Relaxed point defects in LuGa3 (P63/mmc)

Each is one defect in a periodic cell, named by the atoms that it adds and removes. Nearby atoms may have rearranged, and its site needn't be the most stable one. Unless it was free, the lattice is the bulk crystal's, which may come from another functional.

One interstitial H atom (Ga12HLu4), relaxed in r2SCAN with the lattice free:
17
Lattice="3.1236 5.2826 -0.0018 3.1235 -5.2826 0.0018 0 -0.0042 -8.8957" pbc="T T T"
Lu 3.117 -1.709 -7.796
Ga 1.269 0.796 -7.798
H 3.117 0.792 -7.8
Ga 4.965 0.796 -7.798
Ga 3.117 3.703 -7.799
Ga 1.366 -0.789 -5.558
Ga 4.868 -0.789 -5.558
Lu 3.117 1.713 -5.634
Ga 3.117 -3.653 -5.542
Ga 3.117 3.672 -3.351
Lu 3.117 -1.704 -3.35
Ga 1.403 0.821 -3.35
Ga 4.831 0.821 -3.35
Ga 3.117 -3.651 -1.155
Ga 1.366 -0.788 -1.141
Ga 4.867 -0.788 -1.141
Lu 3.117 1.714 -1.065
